Relaxed structures from a DFT study of the B20 CoSi(001) / about 10 Å of melt-quenched TiN / B20 CoSi(001) junction

They can include metastable forms and reference structures, such as a clean host or a free molecule. Learned potentials proposed many of the starting structures, and made any amorphous part.

One of the parted halves (40 Co, 35 N, 40 Si and 35 Ti atoms), relaxed in r2SCAN with the first 32 atoms held:
150
Lattice="8.7648 0 0 0 8.7648 0 0 0 45" pbc="T T F"
Si 0.047 0.868 6.547
Si 4.429 0.868 6.547
Co 0.915 3.106 6.5
Co 5.297 3.106 6.5
Si 0.047 5.25 6.547
Si 4.429 5.25 6.547
Co 0.915 7.488 6.5
Co 5.297 7.488 6.5
Co 2.191 0.915 7.415
Co 6.574 0.915 7.415
Si 3.059 3.059 7.368
Si 7.441 3.059 7.368
Co 2.191 5.297 7.415
Co 6.574 5.297 7.415
Si 3.059 7.441 7.368
Si 7.441 7.441 7.368
Co 0 0 8.691
Co 4.382 0 8.691
Si 0.868 2.238 8.738
Si 5.25 2.238 8.738
Co 0 4.382 8.691
Co 4.382 4.382 8.691
Si 0.868 6.621 8.738
Si 5.25 6.621 8.738
Si 2.238 0.047 9.559
Si 6.621 0.047 9.559
Co 3.106 2.191 9.606
Co 7.488 2.191 9.606
Si 2.238 4.429 9.559
Si 6.621 4.429 9.559
Co 3.106 6.574 9.606
Co 7.488 6.574 9.606
Si 0.051 0.866 10.923
Si 4.428 0.86 10.931
Co 0.913 3.107 10.89
Co 5.292 3.104 10.883
Si 0.05 5.25 10.943
Si 4.427 5.248 10.934
Co 0.918 7.478 10.895
Co 5.292 7.479 10.89
Si 7.438 3.069 11.741
Co 2.195 0.916 11.79
Co 6.566 0.906 11.782
Si 3.057 3.062 11.75
Co 2.191 5.298 11.808
Co 6.574 5.303 11.787
Si 3.058 7.433 11.761
Si 7.432 7.433 11.751
Co 8.763 8.744 13.038
Si 5.236 2.229 13.112
Si 0.897 2.269 13.122
Co 4.36 4.382 13.072
Co 8.759 4.389 13.097
Si 5.25 6.612 13.142
Co 4.377 8.759 13.079
Si 0.869 6.6 13.169
Si 2.254 0.036 13.923
Si 6.611 0.048 13.943
Co 7.479 2.203 13.924
Si 6.617 4.46 13.928
Co 3.116 2.218 14.009
Si 2.226 4.452 13.995
Co 3.116 6.568 14.029
Co 7.494 6.562 14.035
Si 0.083 0.868 15.133
Co 5.306 3.142 15.194
Co 0.924 3.112 15.326
Co 0.912 7.508 15.289
Co 5.303 7.49 15.275
Si 4.454 5.229 15.385
Si 4.449 0.877 15.453
Si 0.051 5.318 15.559
Si 7.434 3.107 16
Co 2.272 0.94 16.063
Co 6.59 0.973 16.171
Si 3.064 3.145 16.241
Co 2.209 5.324 16.211
Co 6.611 5.277 16.248
Si 3.104 7.558 16.163
Si 7.407 7.576 16.163
Ti 0.394 1.028 17.589
N 7.355 2.102 17.591
N 3.188 6.411 17.591
N 3.819 3.238 17.844
Ti 0.029 3.832 18.021
Ti 5.423 6.634 18.046
Ti 8.675 6.762 18.191
Ti 5.866 3.432 18.307
Ti 3.807 1.367 18.427
Ti 3.065 4.758 18.722
N 0.917 8.288 18.707
Ti 6.539 0.458 18.813
N 4.762 8.341 18.792
N 0.981 2.398 18.959
Ti 2.824 7.771 19.032
N 0.838 5.26 19.162
N 4.999 5.178 19.393
N 7.097 7.146 19.373
N 5.297 1.99 19.578
N 7.451 3.757 19.711
N 2.917 0.731 20.184
Ti 0.87 0.83 20.244
Ti 6.703 5.419 20.342
N 7.671 1.027 20.421
Ti 0.587 3.586 20.566
N 2.63 4.286 20.778
Ti 1.408 6.141 20.825
N 3.177 7.089 20.929
Ti 4.611 8.632 21.022
Ti 3.265 2.402 21.101
Ti 6.543 2.428 21.055
Ti 7.437 8.066 21.242
Ti 4.142 5.426 21.357
N 0.586 7.874 21.448
N 1.494 2.038 22.024
N 4.777 1.859 22.131
N 6.033 4.693 22.09
N 0.415 5.063 22.136
Ti 2.368 8.57 22.262
Ti 2.054 4.041 22.956
Ti 7.714 4.35 23.223
N 4.266 8.135 23.164
Ti 5.69 6.479 23.315
Ti 0.129 6.939 23.288
N 7.268 8.202 23.327
Ti 5.797 0.714 23.408
Ti 0.145 1.387 23.436
N 7.047 2.402 23.394
Ti 5.025 3.46 23.362
N 3.803 5.088 23.4
N 1.331 8.519 23.877
N 7.556 5.951 24.434
N 1.383 4.797 24.61
Ti 3.962 8.018 25.11
Ti 3.239 5.138 25.339
N 0.023 1.449 25.433
Ti 6.985 2.358 25.414
Ti 6.923 7.84 25.376
N 5.509 0.689 25.453
N 5.275 3.585 25.487
N 5.231 6.612 25.489
Ti 0.99 3.163 25.701
Ti 6.445 5.042 25.806
Ti 1.106 8.519 25.772
Ti 4.024 2.228 25.874
Ti 0.397 5.893 25.913
N 2.356 6.893 25.872
N 8.081 4.039 26.272
N 2.722 3.454 26.456
N 8.371 7.543 26.581

One of the parted halves (40 Co, 35 N, 40 Si and 35 Ti atoms, net moment 2.2 μB), relaxed in r2SCAN with the first 32 atoms held:
150
Lattice="8.7648 0 0 0 8.7648 0 0 0 45" pbc="T T F"
Si 0.047 0.868 6.547
Si 4.429 0.868 6.547
Co 0.915 3.106 6.5
Co 5.297 3.106 6.5
Si 0.047 5.25 6.547
Si 4.429 5.25 6.547
Co 0.915 7.488 6.5
Co 5.297 7.488 6.5
Co 2.191 0.915 7.415
Co 6.574 0.915 7.415
Si 3.059 3.059 7.368
Si 7.441 3.059 7.368
Co 2.191 5.297 7.415
Co 6.574 5.297 7.415
Si 3.059 7.441 7.368
Si 7.441 7.441 7.368
Co 0 0 8.691
Co 4.382 0 8.691
Si 0.868 2.238 8.738
Si 5.25 2.238 8.738
Co 0 4.382 8.691
Co 4.382 4.382 8.691
Si 0.868 6.621 8.738
Si 5.25 6.621 8.738
Si 2.238 0.047 9.559
Si 6.621 0.047 9.559
Co 3.106 2.191 9.606
Co 7.488 2.191 9.606
Si 2.238 4.429 9.559
Si 6.621 4.429 9.559
Co 3.106 6.574 9.606
Co 7.488 6.574 9.606
Si 0.052 0.872 10.938
Si 4.429 0.867 10.944
Co 0.914 3.115 10.894
Co 5.294 3.11 10.889
Si 4.431 5.256 10.945
Co 0.92 7.481 10.899
Co 5.293 7.487 10.893
Si 0.052 5.256 10.957
Co 2.191 0.924 11.804
Co 6.573 0.909 11.793
Si 3.057 3.062 11.76
Si 7.438 3.074 11.751
Co 2.201 5.305 11.829
Co 6.573 5.312 11.802
Si 3.06 7.441 11.768
Si 7.432 7.437 11.759
Co 4.376 -0.001 13.087
Si 5.238 2.229 13.117
Si 0.896 2.276 13.137
Co 4.349 4.386 13.087
Co 8.758 4.394 13.105
Co 8.756 8.74 13.059
Si 0.867 6.601 13.172
Si 5.253 6.623 13.155
Si 2.257 0.046 13.936
Co 7.475 2.21 13.935
Si 6.622 4.47 13.945
Si 6.605 0.057 13.964
Co 3.124 2.225 14.02
Si 2.218 4.453 14.016
Co 3.113 6.564 14.036
Co 7.502 6.574 14.053
Si 0.077 0.878 15.151
Co 5.296 3.146 15.195
Co 0.918 3.115 15.34
Co 0.907 7.508 15.288
Co 5.298 7.493 15.288
Si 4.445 5.233 15.409
Si 4.442 0.88 15.479
Si 0.044 5.319 15.587
Si 7.43 3.111 16.018
Co 2.265 0.94 16.07
Co 6.584 0.983 16.181
Co 2.202 5.332 16.222
Si 3.103 7.561 16.181
Si 7.395 7.583 16.189
Si 3.055 3.148 16.259
Co 6.605 5.281 16.257
Ti 0.383 1.035 17.607
N 7.341 2.11 17.611
N 3.183 6.419 17.609
N 3.813 3.242 17.86
Ti 0.022 3.839 18.041
Ti 5.419 6.641 18.072
Ti 8.666 6.771 18.212
Ti 5.86 3.434 18.339
Ti 3.795 1.375 18.459
Ti 3.059 4.763 18.74
N 0.912 8.295 18.723
Ti 6.53 0.465 18.837
N 4.753 8.349 18.808
N 0.974 2.402 18.975
Ti 2.815 7.776 19.052
N 0.834 5.265 19.178
N 4.992 5.184 19.414
N 7.09 7.152 19.396
N 5.284 1.997 19.609
N 7.443 3.762 19.733
N 2.909 0.733 20.213
Ti 0.863 0.837 20.263
N 7.665 1.035 20.444
Ti 6.697 5.425 20.367
Ti 0.577 3.59 20.584
N 2.621 4.289 20.795
Ti 1.402 6.144 20.842
N 3.172 7.09 20.947
Ti 4.605 8.636 21.044
Ti 3.258 2.407 21.128
Ti 6.534 2.435 21.083
Ti 7.432 8.071 21.261
Ti 4.134 5.428 21.377
N 0.581 7.877 21.466
N 1.485 2.046 22.046
N 6.028 4.687 22.11
N 0.398 5.07 22.148
N 4.765 1.865 22.168
Ti 2.363 8.568 22.277
Ti 2.039 4.051 22.966
N 4.263 8.135 23.182
Ti 7.712 4.353 23.252
Ti 5.688 6.481 23.335
Ti 0.126 6.94 23.306
N 7.269 8.206 23.348
Ti 5.799 0.712 23.429
N 7.045 2.401 23.419
Ti 5.026 3.469 23.384
N 3.793 5.083 23.421
Ti 0.14 1.381 23.456
N 1.333 8.52 23.898
N 7.549 5.957 24.456
N 1.365 4.791 24.623
Ti 3.956 8.019 25.125
Ti 6.982 2.356 25.437
Ti 3.222 5.141 25.362
Ti 6.918 7.83 25.397
N 5.504 0.685 25.469
N 0.018 1.445 25.455
N 5.263 3.574 25.502
N 5.219 6.608 25.509
Ti 0.982 3.16 25.725
Ti 6.427 5.037 25.82
Ti 1.103 8.517 25.793
Ti 4.022 2.219 25.937
Ti 0.385 5.89 25.933
N 2.345 6.885 25.89
N 8.065 4.032 26.284
N 2.709 3.463 26.479
N 8.367 7.542 26.603

One of the parted halves (40 Co and 40 Si atoms), relaxed in r2SCAN with the first 32 atoms held:
80
Lattice="8.7648 0 0 0 8.7648 0 0 0 45" pbc="T T F"
Co 2.441 0.79 34.462
Co 6.823 0.79 34.462
Si 3.308 3.028 34.509
Si 7.691 3.028 34.509
Co 2.441 5.172 34.462
Co 6.823 5.172 34.462
Si 3.308 7.411 34.509
Si 7.691 7.411 34.509
Si 0.297 0.837 35.33
Si 4.679 0.837 35.33
Si 0.297 5.219 35.33
Si 4.679 5.219 35.33
Co 1.164 2.981 35.377
Co 5.547 2.981 35.377
Co 1.164 7.363 35.377
Co 5.547 7.363 35.377
Si 2.488 1.657 36.701
Si 6.87 1.657 36.701
Co 3.355 3.896 36.653
Co 7.738 3.896 36.653
Si 2.488 6.04 36.701
Si 6.87 6.04 36.701
Co 3.355 8.278 36.653
Co 7.738 8.278 36.653
Si 1.117 3.849 37.521
Si 5.499 3.849 37.521
Si 1.117 8.231 37.521
Si 5.499 8.231 37.521
Co 0.25 1.705 37.568
Co 4.632 1.705 37.568
Co 0.25 6.087 37.568
Co 4.632 6.087 37.568
Si 2.518 1.747 27.989
Si 6.901 1.746 27.988
Co 3.322 3.928 28.031
Co 7.705 3.928 28.03
Si 2.519 6.131 27.988
Si 6.902 6.131 27.987
Co 3.325 8.312 28.031
Co 7.708 8.311 28.031
Si 1.127 3.87 28.605
Si 5.51 3.87 28.604
Si 1.13 8.251 28.602
Si 5.513 8.253 28.602
Co 0.29 1.715 28.823
Co 4.672 1.716 28.823
Co 0.29 6.098 28.822
Co 4.673 6.098 28.822
Co 2.432 0.805 30.109
Co 6.815 0.805 30.109
Si 3.311 3.035 30.121
Si 7.694 3.035 30.12
Co 2.432 5.188 30.108
Co 6.814 5.188 30.108
Si 3.312 7.417 30.12
Si 7.694 7.417 30.12
Si 0.296 0.827 30.931
Si 4.678 0.828 30.93
Si 0.295 5.21 30.93
Si 4.677 5.21 30.931
Co 1.176 2.978 30.99
Co 5.558 2.978 30.989
Co 1.176 7.36 30.989
Co 5.559 7.36 30.989
Si 2.49 1.658 32.319
Si 6.873 1.658 32.319
Co 3.355 3.892 32.278
Co 7.738 3.892 32.278
Si 2.491 6.04 32.319
Si 6.873 6.04 32.319
Co 3.356 8.274 32.278
Co 7.738 8.274 32.278
Si 1.117 3.844 33.132
Si 5.499 3.844 33.132
Si 1.117 8.227 33.132
Si 5.5 8.227 33.132
Co 0.251 1.699 33.179
Co 4.633 1.7 33.179
Co 0.251 6.082 33.179
Co 4.634 6.082 33.179

One of the parted halves (40 Co and 40 Si atoms), relaxed in r2SCAN with the first 32 atoms held:
80
Lattice="8.7648 0 0 0 8.7648 0 0 0 45" pbc="T T F"
Co 2.441 0.79 34.462
Co 6.823 0.79 34.462
Si 3.308 3.028 34.509
Si 7.691 3.028 34.509
Co 2.441 5.172 34.462
Co 6.823 5.172 34.462
Si 3.308 7.411 34.509
Si 7.691 7.411 34.509
Si 0.297 0.837 35.33
Si 4.679 0.837 35.33
Si 0.297 5.219 35.33
Si 4.679 5.219 35.33
Co 1.164 2.981 35.377
Co 5.547 2.981 35.377
Co 1.164 7.363 35.377
Co 5.547 7.363 35.377
Si 2.488 1.657 36.701
Si 6.87 1.657 36.701
Co 3.355 3.896 36.653
Co 7.738 3.896 36.653
Si 2.488 6.04 36.701
Si 6.87 6.04 36.701
Co 3.355 8.278 36.653
Co 7.738 8.278 36.653
Si 1.117 3.849 37.521
Si 5.499 3.849 37.521
Si 1.117 8.231 37.521
Si 5.499 8.231 37.521
Co 0.25 1.705 37.568
Co 4.632 1.705 37.568
Co 0.25 6.087 37.568
Co 4.632 6.087 37.568
Si 2.521 1.735 27.924
Si 6.903 1.735 27.924
Si 2.521 6.118 27.924
Si 6.903 6.118 27.924
Co 3.339 3.946 27.971
Co 7.721 3.946 27.971
Co 3.339 8.328 27.971
Co 7.722 8.328 27.971
Si 1.151 3.885 28.544
Si 5.534 3.885 28.544
Si 1.152 8.267 28.543
Si 5.534 8.267 28.543
Co 0.28 1.739 28.81
Co 4.662 1.739 28.81
Co 0.28 6.121 28.81
Co 4.662 6.121 28.81
Co 2.421 0.806 30.088
Co 6.803 0.806 30.088
Si 3.302 3.035 30.096
Si 7.684 3.035 30.096
Co 2.421 5.189 30.088
Co 6.803 5.189 30.088
Si 3.302 7.418 30.096
Si 7.684 7.417 30.096
Si 0.285 0.831 30.911
Si 4.668 0.83 30.911
Si 0.285 5.213 30.911
Si 4.668 5.213 30.911
Co 1.175 2.97 30.979
Co 5.558 2.97 30.979
Co 1.176 7.353 30.979
Co 5.558 7.353 30.979
Si 2.489 1.661 32.311
Si 6.871 1.661 32.31
Co 3.355 3.898 32.26
Co 7.738 3.898 32.26
Si 2.489 6.043 32.311
Si 6.871 6.043 32.311
Co 3.355 8.28 32.26
Co 7.738 8.28 32.26
Si 1.116 3.852 33.12
Si 5.498 3.852 33.12
Si 1.116 8.234 33.119
Si 5.498 8.234 33.119
Co 0.247 1.708 33.176
Co 4.629 1.708 33.176
Co 0.247 6.09 33.176
Co 4.629 6.09 33.176

One of the parted halves (40 Co and 40 Si atoms), relaxed in r2SCAN with the first 32 atoms held:
80
Lattice="8.7648 0 0 0 8.7648 0 0 0 45" pbc="T T F"
Si 0.047 0.868 6.547
Si 4.429 0.868 6.547
Co 0.915 3.106 6.5
Co 5.297 3.106 6.5
Si 0.047 5.25 6.547
Si 4.429 5.25 6.547
Co 0.915 7.488 6.5
Co 5.297 7.488 6.5
Co 2.191 0.915 7.415
Co 6.574 0.915 7.415
Si 3.059 3.059 7.368
Si 7.441 3.059 7.368
Co 2.191 5.297 7.415
Co 6.574 5.297 7.415
Si 3.059 7.441 7.368
Si 7.441 7.441 7.368
Co 0 0 8.691
Co 4.382 0 8.691
Si 0.868 2.238 8.738
Si 5.25 2.238 8.738
Co 0 4.382 8.691
Co 4.382 4.382 8.691
Si 0.868 6.621 8.738
Si 5.25 6.621 8.738
Si 2.238 0.047 9.559
Si 6.621 0.047 9.559
Co 3.106 2.191 9.606
Co 7.488 2.191 9.606
Si 2.238 4.429 9.559
Si 6.621 4.429 9.559
Co 3.106 6.574 9.606
Co 7.488 6.574 9.606
Si 0.046 0.863 10.936
Si 4.429 0.863 10.936
Co 0.912 3.1 10.889
Co 5.295 3.1 10.889
Si 0.046 5.245 10.936
Si 4.429 5.245 10.936
Co 0.912 7.483 10.889
Co 5.295 7.483 10.888
Si 3.055 3.057 11.749
Si 7.437 3.058 11.749
Si 3.055 7.44 11.749
Si 7.437 7.439 11.75
Co 2.19 0.91 11.79
Co 6.572 0.91 11.79
Co 2.19 5.292 11.79
Co 6.572 5.292 11.79
Si 0.867 2.228 13.137
Si 5.25 2.227 13.137
Co 4.37 4.378 13.078
Co 8.752 4.378 13.078
Si 0.867 6.61 13.137
Si 5.25 6.61 13.137
Co 4.369 8.76 13.078
Co 8.751 8.76 13.078
Si 2.233 0.052 13.947
Si 6.615 0.051 13.948
Si 2.234 4.434 13.947
Si 6.617 4.434 13.947
Co 3.113 2.205 13.959
Co 7.495 2.204 13.959
Co 3.113 6.587 13.959
Co 7.494 6.588 13.96
Co 0.872 3.115 15.246
Co 5.255 3.115 15.246
Co 0.871 7.497 15.244
Co 5.253 7.496 15.245
Si 0.032 0.887 15.467
Si 4.414 0.887 15.466
Si 0.034 5.27 15.463
Si 4.416 5.269 15.461
Co 2.219 0.946 16.036
Co 6.601 0.946 16.036
Co 2.221 5.329 16.037
Co 6.603 5.328 16.038
Si 3.026 3.146 16.08
Si 7.409 3.145 16.08
Si 3.024 7.53 16.08
Si 7.406 7.529 16.08

One of the parted halves (40 Co and 40 Si atoms), relaxed in r2SCAN with the first 32 atoms held:
80
Lattice="8.7648 0 0 0 8.7648 0 0 0 45" pbc="T T F"
Si 0.047 0.868 6.547
Si 4.429 0.868 6.547
Co 0.915 3.106 6.5
Co 5.297 3.106 6.5
Si 0.047 5.25 6.547
Si 4.429 5.25 6.547
Co 0.915 7.488 6.5
Co 5.297 7.488 6.5
Co 2.191 0.915 7.415
Co 6.574 0.915 7.415
Si 3.059 3.059 7.368
Si 7.441 3.059 7.368
Co 2.191 5.297 7.415
Co 6.574 5.297 7.415
Si 3.059 7.441 7.368
Si 7.441 7.441 7.368
Co 0 0 8.691
Co 4.382 0 8.691
Si 0.868 2.238 8.738
Si 5.25 2.238 8.738
Co 0 4.382 8.691
Co 4.382 4.382 8.691
Si 0.868 6.621 8.738
Si 5.25 6.621 8.738
Si 2.238 0.047 9.559
Si 6.621 0.047 9.559
Co 3.106 2.191 9.606
Co 7.488 2.191 9.606
Si 2.238 4.429 9.559
Si 6.621 4.429 9.559
Co 3.106 6.574 9.606
Co 7.488 6.574 9.606
Si 0.048 0.87 10.949
Si 4.431 0.871 10.949
Co 0.917 3.109 10.892
Co 5.299 3.109 10.892
Si 0.048 5.253 10.949
Si 4.431 5.253 10.949
Co 0.917 7.491 10.892
Co 5.299 7.492 10.892
Co 2.191 0.917 11.808
Co 6.573 0.917 11.808
Si 3.057 3.062 11.758
Si 7.44 3.062 11.758
Co 2.191 5.299 11.808
Co 6.573 5.299 11.808
Si 3.057 7.444 11.758
Si 7.44 7.444 11.758
Co 4.37 4.372 13.089
Co 8.753 4.372 13.089
Co 4.37 8.754 13.089
Co 8.753 8.754 13.089
Si 0.878 2.232 13.157
Si 5.261 2.232 13.157
Si 0.878 6.614 13.157
Si 5.261 6.614 13.158
Si 2.244 0.054 13.972
Si 6.627 0.054 13.972
Co 3.125 2.208 13.981
Co 7.507 2.208 13.98
Si 2.245 4.436 13.972
Si 6.627 4.437 13.972
Co 3.125 6.59 13.981
Co 7.508 6.59 13.98
Co 0.884 3.14 15.258
Co 5.267 3.14 15.258
Co 0.884 7.522 15.258
Co 5.267 7.523 15.258
Si 0.012 0.904 15.524
Si 4.394 0.904 15.525
Si 0.012 5.286 15.524
Si 4.395 5.286 15.524
Co 2.207 0.964 16.097
Co 6.589 0.965 16.097
Si 3.025 3.137 16.144
Si 7.408 3.137 16.143
Co 2.207 5.347 16.097
Co 6.589 5.347 16.097
Si 3.025 7.519 16.144
Si 7.408 7.519 16.144

One of the parted halves (40 Co, 35 N, 40 Si and 35 Ti atoms), relaxed in r2SCAN with the first 32 atoms held:
150
Lattice="8.7648 0 0 0 8.7648 0 0 0 45" pbc="T T F"
Co 2.409 3.68 34.742
Co 6.791 3.68 34.742
Co 2.409 8.062 34.742
Co 6.791 8.062 34.742
Si 3.276 1.536 34.789
Si 7.659 1.536 34.789
Si 3.276 5.918 34.789
Si 7.659 5.918 34.789
Si 0.265 3.727 35.61
Si 4.647 3.727 35.61
Si 0.265 8.109 35.61
Si 4.647 8.109 35.61
Co 1.132 1.489 35.657
Co 5.515 1.489 35.657
Co 1.132 5.871 35.657
Co 5.515 5.871 35.657
Co 3.323 2.403 36.933
Co 7.706 2.403 36.933
Co 3.323 6.786 36.933
Co 7.706 6.786 36.933
Si 2.456 0.165 36.98
Si 6.838 0.165 36.98
Si 2.456 4.547 36.98
Si 6.838 4.547 36.98
Co 0.218 0.212 37.848
Co 4.6 0.212 37.848
Si 1.085 2.356 37.801
Si 5.468 2.356 37.801
Co 0.218 4.594 37.848
Co 4.6 4.594 37.848
Si 1.085 6.739 37.801
Si 5.468 6.739 37.801
N 3.595 6.649 17.493
N 7.176 6.815 17.57
Ti 0.149 5.884 17.831
Ti 4.022 1.771 18.05
Ti 5.318 7.214 18.011
N 2.082 1.125 18.177
N 1.738 4.654 18.262
Ti 0.076 0.53 18.537
Ti 3.648 4.886 18.52
Ti 2.685 8.019 18.575
N 4.668 0.162 18.747
N 0.748 7.398 18.844
N 8.579 2.432 18.935
N 5.155 3.149 18.884
Ti 7.184 3.662 19.103
Ti 1.722 2.826 19.197
N 5.292 5.969 19.513
N 8.334 5.251 19.588
Ti 7.433 7.06 19.625
N 7.408 0.314 20.044
Ti 1.536 5.78 20.169
Ti 5.522 1.437 20.35
N 3.009 4.34 20.411
N 2.737 7.459 20.462
Ti 5.007 4.204 20.773
N 1.718 1.991 21.024
N 6.957 3.293 20.973
Ti 4.541 7.005 21.029
Ti 8.457 1.809 21.074
Ti 7.932 5.067 21.531
N 6.866 6.629 21.562
Ti 2.028 0.112 21.659
N 4.962 8.761 21.679
Ti 2.833 3.138 22.021
Ti 6.964 8.476 21.977
N 4.725 2.623 22.057
N 0.157 0.091 22.242
N 0.922 5.56 22.336
N 4.478 5.729 22.498
Ti 6.563 3.048 22.932
N 8.515 2.559 23.041
Ti 4.693 1.029 23.227
N 2.33 7.787 23.222
Ti 0.338 7.288 23.334
Ti 6.094 6.261 23.547
N 7.231 4.765 23.601
Ti 2.883 5.889 23.557
N 2.491 3.898 23.788
Ti 0.512 4.148 23.781
N 7.082 7.996 23.926
Ti 8.24 1.025 24.235
Ti 2.331 8.654 24.94
N 4.214 0.678 25.197
Ti 3.2 2.615 25.19
N 0.453 7.907 25.339
N 1.43 1.649 25.421
N 5.184 3.396 25.438
N 3.049 6.534 25.431
N 0.267 4.874 25.606
N 5.726 6.229 25.562
Ti 6.975 4.263 25.665
Ti 7.271 7.432 25.891
Ti 5.848 1.675 26.111
N 7.75 2.356 26.123
Ti 4.49 7.746 26.341
Ti 4.363 4.984 26.421
Ti 1.301 6.318 26.395
Ti 0.823 3.258 26.562
Ti 0.187 0.648 26.745
N 2.732 3.809 26.718
Si 2.453 0.145 28.131
Si 6.736 0.091 28.114
Co 3.261 2.464 28.13
Co 7.606 2.472 28.089
Si 6.8 4.723 28.214
Co 7.815 6.846 28.239
Si 2.45 4.667 28.328
Co 3.336 6.767 28.341
Si 5.425 2.39 28.872
Si 5.53 6.762 28.899
Co 4.584 0.231 29.007
Si 1.06 2.319 29.01
Si 1.122 6.773 29.039
Co 0.255 4.586 29.073
Co 4.631 4.658 29.129
Co 0.172 0.235 29.16
Si 3.272 1.545 30.348
Co 6.786 3.675 30.309
Si 7.608 1.549 30.372
Co 2.413 3.677 30.379
Si 7.682 5.918 30.409
Co 2.423 8.085 30.388
Co 6.786 8.062 30.361
Si 3.306 5.921 30.479
Co 5.502 1.484 31.246
Si 0.261 3.715 31.207
Si 4.66 3.708 31.214
Si 4.648 8.11 31.187
Co 1.14 1.481 31.269
Co 1.145 5.865 31.292
Co 5.548 5.871 31.283
Si 0.264 8.098 31.25
Co 3.325 2.395 32.549
Co 7.699 2.402 32.539
Si 2.465 0.175 32.602
Si 6.833 0.168 32.589
Si 2.461 4.538 32.604
Si 6.841 4.539 32.591
Co 3.333 6.794 32.575
Co 7.705 6.78 32.563
Si 5.468 2.349 33.406
Si 1.082 2.353 33.41
Si 1.085 6.734 33.425
Si 5.471 6.737 33.419
Co 0.214 0.211 33.461
Co 4.606 0.21 33.458
Co 0.217 4.585 33.457
Co 4.606 4.587 33.457

One of the parted halves (40 Co, 35 N, 40 Si and 35 Ti atoms, net moment 6.3 μB), relaxed in r2SCAN with the first 32 atoms held:
150
Lattice="8.7648 0 0 0 8.7648 0 0 0 45" pbc="T T F"
Co 2.409 3.68 34.742
Co 6.791 3.68 34.742
Co 2.409 8.062 34.742
Co 6.791 8.062 34.742
Si 3.276 1.536 34.789
Si 7.659 1.536 34.789
Si 3.276 5.918 34.789
Si 7.659 5.918 34.789
Si 0.265 3.727 35.61
Si 4.647 3.727 35.61
Si 0.265 8.109 35.61
Si 4.647 8.109 35.61
Co 1.132 1.489 35.657
Co 5.515 1.489 35.657
Co 1.132 5.871 35.657
Co 5.515 5.871 35.657
Co 3.323 2.403 36.933
Co 7.706 2.403 36.933
Co 3.323 6.786 36.933
Co 7.706 6.786 36.933
Si 2.456 0.165 36.98
Si 6.838 0.165 36.98
Si 2.456 4.547 36.98
Si 6.838 4.547 36.98
Co 0.218 0.212 37.848
Co 4.6 0.212 37.848
Si 1.085 2.356 37.801
Si 5.468 2.356 37.801
Co 0.218 4.594 37.848
Co 4.6 4.594 37.848
Si 1.085 6.739 37.801
Si 5.468 6.739 37.801
N 3.59 6.679 17.473
N 7.158 6.767 17.548
Ti 0.157 5.932 17.807
Ti 4.027 1.804 17.975
Ti 5.314 7.223 17.993
N 2.094 1.192 18.115
N 1.734 4.703 18.227
Ti 0.115 0.602 18.448
Ti 3.644 4.91 18.508
Ti 2.697 8.063 18.543
N 4.684 0.195 18.71
N 0.741 7.463 18.802
N 8.568 2.498 18.915
N 5.132 3.158 18.907
Ti 1.694 2.89 19.128
Ti 7.179 3.736 19.089
N 5.276 5.972 19.493
N 8.349 5.304 19.574
Ti 7.446 7.121 19.593
N 7.417 0.388 20.021
Ti 1.539 5.826 20.154
Ti 5.586 1.44 20.277
N 2.988 4.361 20.389
N 2.743 7.5 20.433
Ti 4.993 4.227 20.763
N 1.726 1.987 20.935
N 6.956 3.35 20.948
Ti 4.562 7.041 21.001
Ti 8.474 1.863 21.055
Ti 7.927 5.126 21.51
N 6.856 6.685 21.525
N 4.972 0.042 21.633
Ti 2.059 0.133 21.657
N 4.712 2.659 22.044
Ti 2.81 3.138 21.985
Ti 6.976 8.524 21.972
N 0.181 0.122 22.203
N 0.921 5.613 22.318
N 4.482 5.762 22.467
Ti 6.564 3.071 22.893
N 8.526 2.59 23
Ti 4.664 1.058 23.184
N 2.351 7.817 23.213
Ti 0.351 7.336 23.317
Ti 2.89 5.91 23.531
Ti 6.098 6.299 23.515
N 7.226 4.795 23.563
N 2.485 3.921 23.749
Ti 0.51 4.194 23.749
N 7.097 8.038 23.905
Ti 8.258 1.095 24.245
Ti 2.339 8.68 24.932
N 4.218 0.709 25.167
Ti 3.203 2.647 25.154
N 0.465 7.928 25.325
N 1.431 1.673 25.398
N 5.179 3.422 25.407
N 3.061 6.551 25.411
N 5.736 6.253 25.534
Ti 6.968 4.286 25.619
N 0.262 4.9 25.579
Ti 7.281 7.456 25.86
Ti 5.846 1.698 26.089
N 7.751 2.37 26.086
Ti 4.502 7.775 26.314
Ti 4.362 5.02 26.388
Ti 1.311 6.337 26.374
Ti 0.82 3.286 26.53
Ti 0.203 0.665 26.737
N 2.736 3.826 26.685
Si 2.463 0.144 28.105
Si 6.737 0.097 28.081
Co 3.274 2.486 28.117
Co 7.624 2.488 28.072
Si 6.81 4.747 28.175
Co 7.823 6.866 28.229
Si 2.456 4.678 28.295
Co 3.342 6.772 28.327
Si 5.433 2.393 28.845
Si 5.537 6.772 28.87
Co 4.592 0.233 28.987
Si 1.07 2.321 28.976
Si 1.131 6.782 29.016
Co 0.257 4.591 29.062
Co 4.633 4.662 29.127
Co 0.174 0.243 29.165
Si 3.283 1.546 30.325
Co 6.782 3.691 30.278
Co 6.788 8.063 30.35
Si 7.608 1.561 30.365
Co 2.409 3.674 30.355
Si 7.692 5.931 30.385
Co 2.415 8.099 30.373
Si 3.304 5.938 30.459
Co 5.507 1.494 31.232
Si 0.259 3.724 31.2
Si 4.666 3.71 31.206
Si 0.27 8.099 31.245
Si 4.645 8.124 31.173
Co 1.155 1.492 31.253
Co 1.152 5.856 31.275
Co 5.565 5.866 31.263
Co 3.316 2.406 32.522
Co 7.701 2.413 32.527
Co 7.697 6.789 32.546
Si 2.463 0.176 32.592
Si 6.832 0.177 32.58
Si 2.46 4.547 32.6
Si 6.844 4.545 32.59
Co 3.337 6.802 32.557
Si 1.079 2.361 33.4
Si 5.467 2.357 33.391
Si 1.084 6.739 33.409
Si 5.467 6.746 33.406
Co 0.214 0.215 33.454
Co 4.605 0.223 33.453
Co 0.218 4.593 33.458
Co 4.605 4.59 33.451
